Relaxed crystal structures

Ru11TcO47Br (P1), relaxed in optB86b-vdW:
{"group": "P1", "cell": {"a": 9.382, "b": 13.476, "c": 8.533, "alpha": 90.58, "beta": 116.16, "gamma": 89.98}, "sites": [["Tc", "1a", 0.9776, 0.427, 0.2179], ["Br", "1a", 0.1313, 0.3192, 0.4439], ["O", "1a", 0.8589, 0.3562, 0.0437], ["O", "1a", 0.1004, 0.4981, 0.168], ["O", "1a", 0.8671, 0.4995, 0.285], ["Ru", "1a", -0.0027, 0.0662, 0.2481], ["Ru", "1a", -0.0021, 0.7478, 0.2452], ["Ru", "1a", 0.004, 0.2469, 0.7819], ["Ru", "1a", -0.0018, 0.5896, 0.743], ["Ru", "1a", 0.0003, 0.9162, 0.7509], ["Ru", "1a", 0.5189, 0.2479, 0.2642], ["Ru", "1a", 0.4975, 0.5846, 0.2467], ["Ru", "1a", 0.5005, 0.914, 0.2516], ["Ru", "1a", 0.5021, 0.0828, 0.755], ["Ru", "1a", 0.5079, 0.429, 0.7543], ["Ru", "1a", 0.4966, 0.7542, 0.7451], ["O", "1a", 0.1125, -0.0056, 0.4198], ["O", "1a", 0.112, 0.6733, 0.4132], ["O", "1a", 0.8801, -0.006, 0.0746], ["O", "1a", 0.88, 0.6774, 0.0696], ["O", "1a", 0.1159, 0.1387, 0.193], ["O", "1a", 0.1167, 0.8207, 0.1913], ["O", "1a", 0.8821, 0.1404, 0.3065], ["O", "1a", 0.8826, 0.8201, 0.3066], ["O", "1a", 0.8952, 0.3246, 0.6169], ["O", "1a", 0.8871, 0.6628, 0.5718], ["O", "1a", 0.8863, 0.9901, 0.5818], ["O", "1a", 0.1245, 0.3147, 0.96], ["O", "1a", 0.1146, 0.6619, 0.9166], ["O", "1a", 0.116, 0.9881, 0.9256], ["O", "1a", 0.8813, 0.1734, 0.8286], ["O", "1a", 0.8762, 0.5192, 0.7961], ["O", "1a", 0.8817, 0.8428, 0.8042], ["O", "1a", 0.1172, 0.1751, 0.716], ["O", "1a", 0.1142, 0.5141, 0.6877], ["O", "1a", 0.1175, 0.8441, 0.6921], ["O", "1a", 0.6264, 0.1746, 0.4369], ["O", "1a", 0.6157, 0.5141, 0.4188], ["O", "1a", 0.6148, 0.8412, 0.4221], ["O", "1a", 0.4004, 0.1758, 0.0912], ["O", "1a", 0.3854, 0.5095, 0.0753], ["O", "1a", 0.3835, 0.8413, 0.0789], ["O", "1a", 0.6431, 0.316, 0.211], ["O", "1a", 0.6113, 0.6599, 0.1892], ["O", "1a", 0.6187, 0.9859, 0.1952], ["O", "1a", 0.4043, 0.3257, 0.3173], ["O", "1a", 0.3774, 0.6552, 0.3034], ["O", "1a", 0.3851, 0.9879, 0.3104], ["O", "1a", 0.3866, 0.1548, 0.5833], ["O", "1a", 0.3836, 0.4961, 0.5801], ["O", "1a", 0.3814, 0.8275, 0.5758], ["O", "1a", 0.6183, 0.1565, 0.9264], ["O", "1a", 0.6206, 0.508, 0.9185], ["O", "1a", 0.6124, 0.8264, 0.9192], ["O", "1a", 0.3848, 0.0108, 0.8126], ["O", "1a", 0.399, 0.3547, 0.821], ["O", "1a", 0.379, 0.6807, 0.8], ["O", "1a", 0.6184, 0.0093, 0.6972], ["O", "1a", 0.6239, 0.3572, 0.6936], ["O", "1a", 0.6133, 0.6822, 0.6854]]}

Ru11TcO47Br (P1), relaxed in optB86b-vdW:
{"group": "P1", "cell": {"a": 9.415, "b": 13.371, "c": 8.751, "alpha": 89.94, "beta": 117.34, "gamma": 89.31}, "sites": [["Tc", "1a", 0.9758, 0.2306, 0.2289], ["Br", "1a", 0.1369, 0.3384, 0.451], ["O", "1a", 0.8513, 0.3023, 0.0592], ["O", "1a", 0.0952, 0.1589, 0.1748], ["O", "1a", 0.8698, 0.1573, 0.2963], ["Ru", "1a", 0.0002, 0.5908, 0.2438], ["Ru", "1a", -0.0013, 0.9109, 0.2477], ["Ru", "1a", -0.0077, 0.2472, 0.7594], ["Ru", "1a", 0.0068, 0.5883, 0.7494], ["Ru", "1a", -0.0002, 0.9179, 0.748], ["Ru", "1a", 0.5056, 0.2506, 0.2549], ["Ru", "1a", 0.5047, 0.5851, 0.2513], ["Ru", "1a", 0.4976, 0.9156, 0.2471], ["Ru", "1a", 0.4946, 0.0779, 0.7441], ["Ru", "1a", 0.5278, 0.4223, 0.7702], ["Ru", "1a", 0.5018, 0.7512, 0.7494], ["O", "1a", 0.1152, 0.9856, 0.4139], ["O", "1a", 0.1222, 0.6613, 0.4137], ["O", "1a", 0.8762, 0.9823, 0.0759], ["O", "1a", 0.8818, 0.6659, 0.0755], ["O", "1a", 0.1125, 0.5145, 0.1856], ["O", "1a", 0.1165, 0.8376, 0.1928], ["O", "1a", 0.8854, 0.5189, 0.3023], ["O", "1a", 0.8867, 0.8375, 0.3079], ["O", "1a", 0.8802, 0.3222, 0.588], ["O", "1a", 0.8928, 0.6623, 0.5776], ["O", "1a", 0.8845, 0.9919, 0.5766], ["O", "1a", 0.099, 0.3199, 0.9329], ["O", "1a", 0.1197, 0.6614, 0.9198], ["O", "1a", 0.1124, 0.9909, 0.9187], ["O", "1a", 0.8713, 0.1699, 0.799], ["O", "1a", 0.8869, 0.5159, 0.7991], ["O", "1a", 0.8814, 0.8443, 0.7983], ["O", "1a", 0.1197, 0.1778, 0.713], ["O", "1a", 0.1279, 0.5137, 0.7014], ["O", "1a", 0.1211, 0.8445, 0.6986], ["O", "1a", 0.6157, 0.1734, 0.4234], ["O", "1a", 0.6252, 0.5122, 0.422], ["O", "1a", 0.6159, 0.8428, 0.419], ["O", "1a", 0.3895, 0.1812, 0.0804], ["O", "1a", 0.3916, 0.5111, 0.0822], ["O", "1a", 0.3817, 0.8415, 0.0795], ["O", "1a", 0.6289, 0.3229, 0.2098], ["O", "1a", 0.6177, 0.6607, 0.1961], ["O", "1a", 0.6131, 0.9878, 0.1903], ["O", "1a", 0.3877, 0.3261, 0.3062], ["O", "1a", 0.3844, 0.6565, 0.305], ["O", "1a", 0.3797, 0.9904, 0.2995], ["O", "1a", 0.3803, 0.1521, 0.5725], ["O", "1a", 0.4067, 0.4983, 0.6042], ["O", "1a", 0.3822, 0.8237, 0.5778], ["O", "1a", 0.6087, 0.1505, 0.9146], ["O", "1a", 0.6518, 0.4932, 0.9382], ["O", "1a", 0.6145, 0.8251, 0.9186], ["O", "1a", 0.3754, 0.0059, 0.7958], ["O", "1a", 0.4133, 0.3513, 0.8304], ["O", "1a", 0.388, 0.6763, 0.8046], ["O", "1a", 0.6141, 0.0035, 0.6934], ["O", "1a", 0.6336, 0.3468, 0.7028], ["O", "1a", 0.6227, 0.6795, 0.6969]]}
